Relaxed structures from a DFT study of these cases:
- an O vacancy with added 2 H near the interface of amorphous Al2O3 on amorphous InGaZnO4
- an O vacancy near the interface of amorphous Al2O3 on amorphous InGaZnO4

They can include metastable forms and reference structures, such as a clean host or a free molecule. Learned potentials proposed many of the starting structures, and made any amorphous part.

A periodic cell (Al52Ga20H2In20O157Zn20, charge +4), relaxed in r2SCAN:
271
Lattice="11 0 0 0 11 0 0 0 25.6374" pbc="T T T"
O 0.173 9.89 0.207
O 5.458 7.156 0.348
O 7.515 9.202 0.48
In 2.541 4.01 0.638
Zn 3.583 0.581 0.725
Ga 8.207 3.325 0.728
Ga 5.659 5.385 1.003
O 1.367 7.609 0.975
O 8.915 5.014 1.102
In 10.901 6.033 1.093
In 3.489 7.581 1.062
In 9.45 8.94 1.145
O 6.199 3.217 1.257
O 3.835 5.415 1.421
O 3.245 9.761 1.538
O 2.995 2.224 1.66
O 0.427 0.829 1.777
Zn 10.975 2.796 1.794
Zn 1.401 9.878 1.831
O 9.103 2.315 1.956
Zn 6.834 10.207 1.963
O 5.306 0.312 2.2
O 0.883 4.444 2.168
O 9.691 7.325 2.517
Ga 5.77 2.024 2.567
O 8.738 10.365 2.636
O 6.388 5.672 2.783
Zn 8.411 5.684 2.905
Ga 10.273 0.294 3.108
O 4.347 7.755 3.071
Ga 2.82 2.009 3.47
O 0.323 9.652 3.461
In 4.192 9.888 3.511
O 1.177 6.689 3.666
Zn 8.757 2.779 3.795
O 7.054 1.865 3.886
O 4.578 2.686 3.851
Zn 4.995 4.711 3.922
O 6.306 9.51 3.925
Ga 1.321 4.843 3.989
Ga 10.793 7.857 3.952
O 2.814 0.336 4.179
In 6.114 7.406 4.248
O 1.492 2.944 4.277
O 9.268 4.528 4.26
Zn 2.984 7.077 4.331
O 9.94 1.328 4.569
O 3.199 5.118 4.573
In 7.666 10.974 4.678
Zn 1.519 10.071 5.012
O 7.943 6.993 5.087
O 3.032 8.839 5.155
Ga 5.698 2.405 5.501
O 6.186 4.215 5.453
Zn 0.086 2.7 5.655
O 10.726 8.051 5.743
O 0.8 4.83 5.881
In 8.261 5.061 5.963
O 5.076 6.852 6.04
O 8.942 10.12 5.983
O 6.611 0.963 6.201
In 2.739 4.028 6.394
O 4.108 2.321 6.548
Zn 0.324 6.469 6.727
In 8.758 8.203 6.76
O 0.992 10.669 6.786
In 3.962 8.287 6.998
Zn 2.771 0.847 7.053
O 1.473 2.466 7.148
O 9.715 2.509 7.128
In 9.97 0.382 7.261
Zn 5.628 5.378 7.294
O 9.44 6.255 7.407
O 4.218 10.364 7.407
O 1.86 7.56 7.592
O 7.402 4.438 7.754
O 6.986 8.824 7.833
Ga 0.923 9.145 7.852
In 6.352 10.863 7.941
O 3.982 4.516 8.023
In 8.012 2.585 8.533
Ga 4.33 2.699 8.514
O 10.185 8.949 8.462
O 8.335 0.396 8.611
O 6.004 1.944 8.716
In 0.219 3.101 8.734
Zn 8.457 5.569 9.004
O 3.26 1.174 9.066
O 4.229 8.305 9.131
O 5.943 6.085 9.207
O 10.819 1.048 9.336
Ga 3.843 10.195 9.327
O 1.948 9.704 9.36
O 9.436 3.907 9.594
Zn 2.244 7.568 9.586
In 6.328 8.116 9.669
Zn 1.553 0.524 9.923
O 1.638 3.962 9.951
O 5.58 10.508 10.048
Ga 9.974 8.003 10.077
Ga 4.656 5.276 10.219
O 8.315 7.122 10.208
O 4.471 3.407 10.379
O 0.458 6.997 10.386
In 9.259 0.29 10.579
Zn 5.918 1.613 10.671
O 7.88 1.877 10.751
O 3.17 6.361 10.752
Ga 2.785 3.027 11.132
O 9.711 9.409 11.303
O 2.059 1.406 11.525
In 9.186 3.213 11.611
In 1.193 5.401 11.571
O 3.457 9.354 11.761
O 5.4 5.902 11.934
Zn 7.463 6.404 11.94
Ga 4.242 7.519 11.9
O 5.965 8.423 11.935
O 0.024 3.677 12.238
Zn 5.11 10.39 12.206
O 5.092 1.345 12.373
O 10.05 1.1 12.526
O 8.101 4.709 12.475
O 2.72 4.169 12.558
Ga 0.896 1.279 12.898
Ga 9.81 8.912 13.088
Ga 2.324 9.124 13.218
Zn 4.241 4.963 13.275
O 8.321 7.736 13.284
O 3.264 7.345 13.443
O 0.576 8.311 13.375
O 0.565 5.661 13.623
Ga 6.694 8.468 13.75
O 1.568 10.785 13.748
Ga 5.827 2.156 13.796
O 7.68 2.263 13.834
Al 0.154 4.003 14.02
O 6.277 10.229 14
O 5.819 4.021 14.131
Al 7.82 4.071 14.073
O 0.897 2.398 14.32
O 9.497 10.033 14.509
Al 0.672 7.042 14.627
In 9.31 1.159 14.653
O 9.51 3.759 14.765
O 5.71 7.546 15.131
O 3.117 9.249 15.056
O 7.524 5.461 15.188
Al 3.658 7.506 15.249
O 4.042 5.674 15.295
O 5.319 1.477 15.49
Al 5.743 5.356 15.524
Al 1.946 10.503 15.464
O 10.232 7.362 15.588
Al 6.238 10.946 15.606
O 1.979 6.815 15.755
O 3.069 3.387 15.907
O 0.712 4.27 15.972
Al 8.682 6.59 15.985
Al 9.79 9.095 16.015
O 7.884 0.38 16.142
Al 1.428 2.498 16.055
Al 2.441 5.066 16.076
O 8.128 8.306 16.241
O 0.483 9.759 16.215
O 2.284 0.982 16.303
O 10.57 1.923 16.521
Al 4.531 2.704 16.554
Al 9.914 3.671 16.576
O 5.57 9.77 16.734
Al 6.44 8.134 16.806
O 5.698 4.055 16.852
O 8.153 2.98 17.12
O 9.135 5.292 17.147
O 4.024 7.682 17.287
Al 7.343 4.534 17.427
O 6.744 6.372 17.365
Al 7.998 1.308 17.616
Al 4.199 9.362 17.745
O 2.724 10.177 17.745
O 2.466 5.254 17.881
Al 0.974 9.649 17.893
O 4.207 1.876 18.146
O 1.585 2.574 18.085
Al 2.549 0.978 18.186
Al 2.762 6.929 18.302
O 10.13 9.186 18.328
O 10.449 3.651 18.415
O 1.376 8.018 18.438
Al 10.867 1.858 18.506
O 6.607 0.679 18.562
O 6.78 8.539 18.611
O 0.771 0.226 18.719
O 9.299 0.947 18.722
Al 1.222 4.274 18.739
Al 7.303 6.889 19.034
Al 9.529 5.094 19.089
Al 10.724 7.595 19.105
O 7.658 4.795 19.186
O 0.269 5.833 19.289
O 9.046 6.905 19.277
Al 5.443 1.743 19.367
O 4.606 9.485 19.518
Al 9.488 10.391 19.523
Al 6.412 10.027 19.552
O 3.5 6.757 19.985
O 2.772 0.485 20.166
O 6.126 6.451 20.344
O 0.359 2.003 20.396
O 6.072 3.054 20.426
O 1.961 4.128 20.422
O 7.971 10.204 20.393
Al 1.008 0.383 20.586
Al 6.671 4.752 20.662
O 5.462 0.651 20.806
O 9.785 4.656 20.82
Al 4.886 7.737 20.754
O 0.083 7.879 20.811
O 10.504 10.442 20.926
Al 2.783 5.529 21.039
Al 3.973 10.498 20.993
Al 10.796 6.103 21.31
O 5.993 9.063 21.413
Al 1.174 2.99 21.549
O 3.098 8.851 21.698
Al 6.543 1.896 21.813
Al 1.433 8.091 21.922
O 1.561 6.303 22.003
Al 7.507 9.739 22.024
O 4.035 4.831 22.137
O 8.304 2.248 22.209
O 7.426 4.766 22.237
Al 9.163 3.89 22.27
O 1.199 0.14 22.376
O 2.591 2.43 22.582
H 4.379 5.648 22.602
O 4.739 7.19 22.629
O 10.987 3.477 22.719
O 9.819 6.325 22.722
Al 10.568 10.253 22.721
H 5.668 7.101 22.893
O 8.928 9.205 22.884
O 3.97 10.835 22.914
O 7.034 0.239 23.011
O 5.53 2.507 23.106
Al 3.985 3.35 23.137
Al 2.461 0.791 23.336
O 0.489 8.773 23.281
Al 3.938 8.739 23.379
Al 8.457 1.31 23.742
Al 9.333 7.645 23.653
Al 5.479 0.011 23.934
Al 7.651 5.299 23.933
O 9.975 0.442 23.991
O 9.089 4.243 24.12
O 7.61 7.098 24.12
O 5.488 9.249 24.205
Al 10.832 3.883 24.414
O 2.747 8.328 24.562
O 4.015 3.51 24.85
O 2.014 0.672 24.984
O 7.604 2.146 25.016
O 6.419 4.657 25.004
Al 0.961 8.411 25.02
Al 5.776 2.782 25.062
Al 6.556 8.148 25.131
O 5.135 1.047 25.238
O 0.97 4.977 25.156
O 10.176 7.603 25.228
O 10.926 2.48 25.439
Al 0.286 0.728 25.497

A periodic cell (Al52Ga20H2In20O157Zn20, charge +2), relaxed in r2SCAN:
271
Lattice="11 0 0 0 11 0 0 0 25.6374" pbc="T T T"
Ga 8.202 3.651 0.221
O 7.602 9.462 0.237
O 0.322 9.885 0.162
H 8.524 6.081 0.373
In 2.542 3.904 0.48
O 5.67 7.115 0.592
Zn 6.934 0.214 0.708
Zn 3.574 0.522 0.706
O 8.87 5.383 0.955
In 9.471 9.107 1.032
O 5.83 3.174 1.142
Ga 5.647 5.223 1.096
In 3.572 7.492 1.14
O 1.416 7.751 1.131
O 3.801 5.345 1.315
In 0.05 6.157 1.278
O 3.051 2.183 1.643
O 9.084 2.826 1.59
Zn 10.994 2.843 1.593
O 3.364 9.769 1.57
O 0.354 0.923 1.677
Zn 1.479 9.702 1.813
O 0.886 4.425 2.206
O 5.777 0.266 2.32
O 8.791 10.586 2.429
O 9.646 7.486 2.508
Ga 5.809 2.094 2.58
O 6.392 5.528 2.844
Ga 10.358 0.282 3.084
Zn 8.386 5.908 3.114
O 4.307 7.669 3.111
Ga 2.845 2.022 3.451
Zn 8.863 2.89 3.518
O 0.391 9.706 3.459
In 4.262 9.863 3.491
O 1.052 6.691 3.618
O 7.212 2.027 3.756
O 4.604 2.66 3.888
Zn 5.001 4.68 4.009
Ga 1.336 4.849 3.987
Ga 10.747 7.963 3.957
O 2.861 0.326 4.086
In 7.376 10.901 4.131
O 9.349 4.582 4.23
Zn 2.864 7.096 4.297
O 10.119 1.474 4.448
O 1.64 2.993 4.394
In 5.999 7.318 4.363
O 6.019 9.38 4.455
O 3.204 5.176 4.561
O 7.909 6.86 4.999
Zn 1.583 10.183 5.036
O 2.936 8.82 5.117
Ga 5.654 2.407 5.547
O 6.193 4.187 5.523
O 8.78 10.059 5.461
Zn 0.115 2.964 5.686
O 10.644 8.099 5.743
O 6.54 0.875 5.909
O 0.84 4.934 5.884
In 8.31 4.92 6.003
O 5.008 6.816 6.154
In 2.764 4.062 6.408
In 9.739 0.583 6.464
O 4.075 2.323 6.59
In 8.671 8.239 6.606
O 0.804 10.767 6.714
Zn 0.28 6.546 6.769
O 9.598 2.695 6.916
In 3.835 8.308 6.955
Zn 2.666 0.946 7.147
O 1.427 2.558 7.208
O 4.095 10.412 7.309
Zn 5.637 5.417 7.413
O 9.395 6.293 7.386
O 1.717 7.712 7.614
In 6.323 10.822 7.655
O 7.386 4.462 7.82
O 7.015 8.809 7.776
Ga 0.792 9.329 7.91
O 3.987 4.515 8.024
O 8.414 0.431 8.115
In 8.053 2.565 8.496
O 6.046 1.882 8.61
Ga 4.386 2.729 8.564
O 10.085 9.048 8.598
In 0.243 3.083 8.869
Zn 8.509 5.535 9.041
O 3.298 1.191 9.136
O 4.166 8.346 9.057
Ga 3.849 10.242 9.225
O 5.909 6.137 9.292
O 1.923 9.791 9.357
O 10.928 1.118 9.501
O 9.408 3.81 9.617
Zn 2.245 7.632 9.592
In 6.288 8.171 9.659
O 5.683 10.403 9.786
O 1.739 3.923 10
In 9.334 10.931 9.966
Ga 9.98 7.912 10.131
Zn 1.611 0.53 10.154
O 8.309 7.088 10.222
O 4.562 3.431 10.38
Ga 4.698 5.299 10.376
O 0.487 6.942 10.366
Zn 6.087 1.273 10.533
O 8.04 1.506 10.562
O 3.2 6.433 10.774
Ga 2.906 3.01 11.191
O 9.766 9.388 11.288
In 1.266 5.371 11.585
O 2.169 1.426 11.716
In 9.143 2.851 11.704
O 3.382 9.391 11.822
O 5.895 8.509 11.949
O 5.436 5.952 12.039
Zn 7.522 6.296 11.965
Ga 4.226 7.537 11.981
O 10.924 3.74 12.13
O 5.221 1.24 12.224
O 8.114 4.551 12.39
Zn 5.003 10.348 12.395
O 2.865 4.25 12.519
O 10.132 1.139 12.766
Ga 0.951 1.321 13.075
Ga 9.802 8.936 13.085
O 8.305 7.754 13.202
Ga 2.282 9.147 13.312
Zn 4.353 4.914 13.448
O 0.555 8.278 13.403
O 3.253 7.383 13.51
Ga 5.943 2.058 13.664
O 0.651 5.596 13.666
O 7.801 2.219 13.766
Ga 6.699 8.452 13.757
Al 10.985 4.013 13.876
O 1.505 10.78 13.907
O 5.873 3.856 14.022
Al 7.753 4.092 14.057
O 6.26 10.207 14.051
O 0.994 2.648 14.327
Al 0.675 6.991 14.645
O 9.488 9.934 14.573
In 9.307 1.06 14.768
O 9.476 3.908 14.832
O 7.464 5.605 15.038
O 3.108 9.266 15.107
O 5.738 7.64 15.221
O 5.326 1.467 15.348
Al 3.651 7.54 15.319
O 4.135 5.728 15.352
O 10.224 7.246 15.594
Al 1.928 10.466 15.636
Al 6.194 10.951 15.649
O 3.064 3.433 15.846
Al 5.834 5.717 15.831
O 1.985 6.8 15.77
Al 8.672 6.488 16.03
Al 9.828 8.982 16.044
Al 1.381 2.556 16.088
Al 2.494 5.088 16.131
O 7.838 0.303 16.212
O 2.232 1.029 16.285
O 10.523 1.893 16.39
Al 4.609 2.788 16.368
O 0.708 4.286 16.423
O 8.197 8.239 16.36
O 0.461 9.684 16.372
Al 9.837 3.586 16.669
O 5.75 4.12 16.767
O 5.546 9.787 16.797
Al 6.519 8.238 16.921
O 8.079 2.813 17.202
O 8.922 5.153 17.203
O 3.968 7.707 17.305
O 6.628 6.414 17.375
Al 7.287 4.32 17.609
Al 7.936 1.163 17.749
O 2.719 10.205 17.713
Al 4.188 9.358 17.817
O 4.312 1.946 17.88
O 2.609 5.257 17.909
Al 2.648 1.087 18.104
O 1.52 2.532 18.115
Al 0.967 9.588 18.078
Al 2.752 6.928 18.355
O 10.277 3.481 18.535
Al 1.119 4.332 18.464
O 10.165 9.076 18.545
O 6.513 0.576 18.642
O 1.371 7.968 18.604
O 6.744 8.521 18.718
O 9.335 0.817 18.765
Al 10.897 1.796 18.753
O 0.835 0.159 18.909
O 0.097 5.748 18.879
Al 7.206 6.793 19.117
Al 9.45 5.026 19.227
O 7.453 4.73 19.329
Al 10.666 7.428 19.261
Al 5.141 1.577 19.414
O 8.927 6.818 19.358
O 4.562 9.391 19.625
Al 6.414 10.019 19.746
Al 9.507 10.297 19.651
O 3.331 0.97 19.847
O 3.455 6.843 20.007
O 1.857 4.255 20.294
O 5.95 6.405 20.333
O 0.431 1.869 20.538
O 5.944 2.843 20.457
O 8.007 10.194 20.508
Al 4.899 7.806 20.68
Al 0.976 0.146 20.765
O 5.557 0.395 20.849
Al 6.161 4.647 20.764
Al 3.798 10.601 20.835
O 2.16 9.719 20.915
O 9.752 4.675 20.968
Al 2.925 5.475 20.999
O 0.05 7.443 21.005
O 10.459 10.287 21.109
Al 1.331 3.014 21.443
O 6.189 8.81 21.465
O 4.353 4.636 21.684
Al 6.565 1.672 21.799
Al 0.057 5.731 21.802
Al 1.565 8.127 21.753
O 1.839 6.306 22.123
Al 7.609 9.61 22.119
O 8.216 2.344 22.229
O 3.706 8.173 22.194
O 7.136 4.89 22.314
O 2.722 2.369 22.437
Al 8.809 4.203 22.397
H 3.732 9.121 22.492
O 1.018 0.367 22.585
O 0.539 4.007 22.646
O 3.89 10.791 22.729
Al 4.118 3.347 22.885
Al 10.602 10.187 22.902
O 6.992 0.082 23.005
O 9.043 9.029 23.009
O 5.578 2.376 23.114
O 9.805 5.894 23.114
Al 2.502 0.794 23.296
O 0.763 8.778 23.285
Al 6.433 5.8 23.705
Al 8.674 1.669 23.82
Al 9.3 7.421 23.77
Al 4.336 7.512 23.795
Al 5.38 10.724 23.751
O 9.977 0.5 24.166
O 9.297 3.511 24.17
Al 0.08 3.953 24.314
O 7.621 7.073 24.303
O 5.388 9.01 24.253
O 4.023 3.462 24.656
O 2.893 7.821 24.755
O 2.195 0.53 24.966
Al 5.66 2.589 24.99
Al 1.095 8.31 25.003
O 6.633 4.592 25.068
O 5.191 0.753 25.197
O 7.485 1.919 25.154
Al 6.604 8.2 25.25
O 0.592 2.566 25.296
O 0.948 5.148 25.264
O 10.27 7.61 25.261
Al 0.461 0.727 25.445

A periodic cell (Al52Ga20H2In20O157Zn20, charge +2), relaxed in r2SCAN:
271
Lattice="11 0 0 0 11 0 0 0 25.6374" pbc="T T T"
Ga 8.248 3.633 0.169
O 7.58 9.451 0.248
O 0.291 9.875 0.184
H 8.516 6.088 0.422
In 2.514 3.902 0.554
O 5.658 7.092 0.552
Zn 3.534 0.527 0.696
Zn 6.909 0.188 0.763
O 8.851 5.384 1
In 9.45 9.099 1.049
Ga 5.643 5.214 1.104
In 3.575 7.493 1.097
O 1.416 7.738 1.113
O 5.819 3.177 1.175
O 3.796 5.351 1.327
In 0.043 6.152 1.272
O 9.058 2.823 1.595
Zn 10.966 2.826 1.602
O 3.351 9.776 1.572
O 0.321 0.909 1.686
O 3.026 2.164 1.673
Zn 1.468 9.689 1.816
O 0.871 4.411 2.212
O 5.766 0.264 2.364
O 8.762 10.582 2.441
O 9.64 7.487 2.513
Ga 5.801 2.095 2.606
O 6.378 5.536 2.852
Ga 10.337 0.27 3.097
Zn 8.382 5.889 3.103
O 4.306 7.674 3.085
Ga 2.837 2.006 3.481
Zn 8.853 2.886 3.52
O 0.38 9.697 3.463
In 4.249 9.856 3.495
O 1.039 6.68 3.611
O 7.198 2.033 3.787
O 4.592 2.661 3.907
Zn 4.989 4.681 4.016
Ga 1.319 4.842 3.998
Ga 10.738 7.953 3.962
O 2.859 0.317 4.127
O 9.349 4.575 4.236
In 7.361 10.898 4.154
Zn 2.861 7.089 4.262
O 1.627 2.989 4.402
In 5.995 7.315 4.352
O 10.103 1.466 4.459
O 6.003 9.375 4.474
O 3.19 5.173 4.563
O 7.909 6.861 4.994
Zn 1.57 10.159 5.044
O 2.927 8.8 5.11
O 6.187 4.195 5.528
O 8.778 10.053 5.466
Ga 5.663 2.41 5.555
Zn 0.115 2.949 5.694
O 10.643 8.094 5.747
O 6.542 0.875 5.928
O 0.834 4.929 5.896
In 8.307 4.931 6.001
O 5.009 6.808 6.146
In 2.762 4.065 6.418
In 9.741 0.569 6.478
O 4.083 2.328 6.597
In 8.667 8.234 6.605
O 0.801 10.757 6.722
Zn 0.278 6.543 6.777
O 9.622 2.676 6.945
In 3.837 8.3 6.947
Zn 2.68 0.938 7.138
O 1.44 2.549 7.211
O 4.094 10.402 7.31
Zn 5.641 5.408 7.401
O 9.39 6.294 7.39
O 1.717 7.706 7.617
In 6.322 10.816 7.667
O 7.393 4.448 7.815
O 7.015 8.805 7.776
Ga 0.792 9.322 7.919
O 3.991 4.517 8.034
O 8.413 0.42 8.127
In 8.058 2.558 8.503
O 6.05 1.879 8.617
Ga 4.388 2.723 8.565
O 10.087 9.044 8.608
In 0.241 3.078 8.861
Zn 8.505 5.53 9.042
O 3.304 1.183 9.133
O 4.172 8.336 9.051
Ga 3.849 10.231 9.228
O 5.923 6.129 9.281
O 1.926 9.783 9.362
O 10.925 1.117 9.51
O 9.411 3.81 9.623
Zn 2.25 7.625 9.589
In 6.293 8.163 9.655
O 5.682 10.397 9.794
O 1.74 3.919 9.993
In 9.334 10.927 9.979
Zn 1.615 0.533 10.139
Ga 9.983 7.91 10.14
O 8.313 7.085 10.226
O 4.566 3.425 10.38
Ga 4.702 5.293 10.355
O 0.492 6.939 10.368
Zn 6.088 1.277 10.536
O 8.042 1.506 10.569
O 3.208 6.425 10.766
Ga 2.907 3.008 11.185
O 9.765 9.384 11.3
In 1.272 5.368 11.579
O 2.177 1.421 11.706
In 9.159 2.85 11.702
O 3.401 9.382 11.805
O 5.912 8.501 11.948
O 5.446 5.946 12.022
Zn 7.531 6.292 11.961
Ga 4.239 7.527 11.971
O 10.942 3.733 12.133
O 5.224 1.238 12.228
O 8.13 4.55 12.389
Zn 5.018 10.343 12.381
O 2.869 4.245 12.517
O 10.137 1.131 12.764
Ga 0.957 1.312 13.06
Ga 9.818 8.939 13.1
O 8.325 7.746 13.216
Ga 2.3 9.145 13.295
Zn 4.369 4.904 13.431
O 0.573 8.278 13.39
O 3.265 7.38 13.499
Ga 5.95 2.057 13.665
O 0.671 5.593 13.668
Ga 6.718 8.456 13.746
O 7.809 2.21 13.767
Al 0.014 4.005 13.878
O 1.527 10.776 13.89
O 5.889 3.856 14.012
O 6.273 10.207 14.045
Al 7.768 4.081 14.051
O 1.008 2.626 14.322
Al 0.698 6.998 14.636
O 9.51 9.938 14.591
In 9.319 1.062 14.773
O 9.496 3.887 14.814
O 7.482 5.59 15.045
O 3.136 9.268 15.087
O 5.76 7.637 15.213
O 4.149 5.728 15.333
Al 3.669 7.543 15.307
O 5.338 1.472 15.354
O 10.254 7.262 15.591
Al 1.959 10.468 15.615
Al 6.2 10.954 15.642
O 3.086 3.426 15.816
Al 5.843 5.722 15.821
O 2.006 6.803 15.765
Al 8.703 6.501 15.999
Al 1.415 2.543 16.078
Al 2.5 5.077 16.093
Al 9.857 8.992 16.073
O 7.841 0.304 16.214
O 2.268 1.02 16.284
O 8.215 8.239 16.347
O 10.554 1.883 16.405
Al 4.62 2.792 16.376
O 0.723 4.276 16.379
O 0.503 9.688 16.356
Al 9.878 3.591 16.643
O 5.77 4.127 16.761
O 5.556 9.794 16.791
Al 6.532 8.25 16.892
O 8.111 2.822 17.158
O 8.977 5.17 17.167
O 4 7.707 17.287
O 6.657 6.415 17.377
Al 7.339 4.344 17.538
Al 7.931 1.182 17.739
O 2.752 10.199 17.718
Al 4.216 9.351 17.836
O 4.309 1.97 17.896
O 2.616 5.231 17.866
Al 2.665 1.07 18.119
O 1.548 2.53 18.098
Al 1.008 9.594 18.061
Al 2.769 6.903 18.301
O 10.311 3.491 18.509
Al 1.155 4.314 18.467
O 10.181 9.086 18.492
O 1.399 7.963 18.561
O 6.508 0.618 18.657
O 9.334 0.819 18.744
Al 10.906 1.79 18.698
O 6.765 8.561 18.69
O 0.855 0.171 18.879
O 0.151 5.744 18.916
Al 7.24 6.872 19.085
Al 9.493 5.027 19.202
Al 10.709 7.445 19.239
O 7.571 4.672 19.269
O 8.959 6.826 19.324
Al 5.109 1.58 19.436
O 4.589 9.39 19.643
Al 9.503 10.292 19.62
Al 6.41 10.041 19.753
O 3.385 0.916 19.868
O 3.494 6.742 19.925
O 1.911 4.21 20.296
O 6.005 6.376 20.31
O 0.425 1.881 20.5
O 5.857 2.953 20.48
O 8.011 10.178 20.495
Al 0.958 0.165 20.747
Al 6.446 4.665 20.657
Al 4.868 7.772 20.71
O 5.622 0.44 20.898
O 2.124 9.757 20.899
Al 3.783 10.522 20.924
O 9.737 4.691 20.955
Al 2.821 5.529 20.998
O 0.08 7.528 20.97
O 10.441 10.309 21.08
Al 1.275 3.024 21.453
O 6.202 8.788 21.471
Al 6.519 1.789 21.775
Al 10.993 5.825 21.767
Al 1.656 8.165 21.773
O 4.154 4.791 22.032
O 3.657 8.093 22.036
O 1.744 6.303 22.124
Al 7.615 9.591 22.103
O 8.187 2.326 22.268
O 7.186 4.869 22.299
O 2.656 2.38 22.465
Al 8.889 4.192 22.458
O 0.975 0.387 22.573
O 0.445 3.993 22.642
H 4.535 5.541 22.679
O 3.899 10.898 22.749
Al 10.6 10.173 22.869
Al 4.031 3.281 23.015
O 9.041 9.031 22.99
O 7.074 0.076 23.097
O 5.548 2.391 23.143
O 9.768 5.973 23.054
Al 2.459 0.777 23.302
O 0.759 8.793 23.284
Al 4.241 7.747 23.639
Al 6.482 5.782 23.703
Al 8.43 1.329 23.752
Al 9.284 7.45 23.777
Al 5.361 10.764 23.752
O 9.917 0.432 24.153
O 9.291 3.671 24.212
O 5.395 9.044 24.227
Al 0.074 3.929 24.332
O 7.596 7.089 24.287
O 2.879 7.894 24.732
O 3.991 3.396 24.753
O 2.146 0.509 24.97
Al 5.665 2.589 25.047
Al 1.078 8.332 25
O 6.612 4.572 25.065
O 5.191 0.748 25.23
O 7.473 1.9 25.162
Al 6.577 8.204 25.239
O 0.549 2.537 25.307
O 0.957 5.126 25.272
O 10.248 7.609 25.268
Al 0.409 0.71 25.448
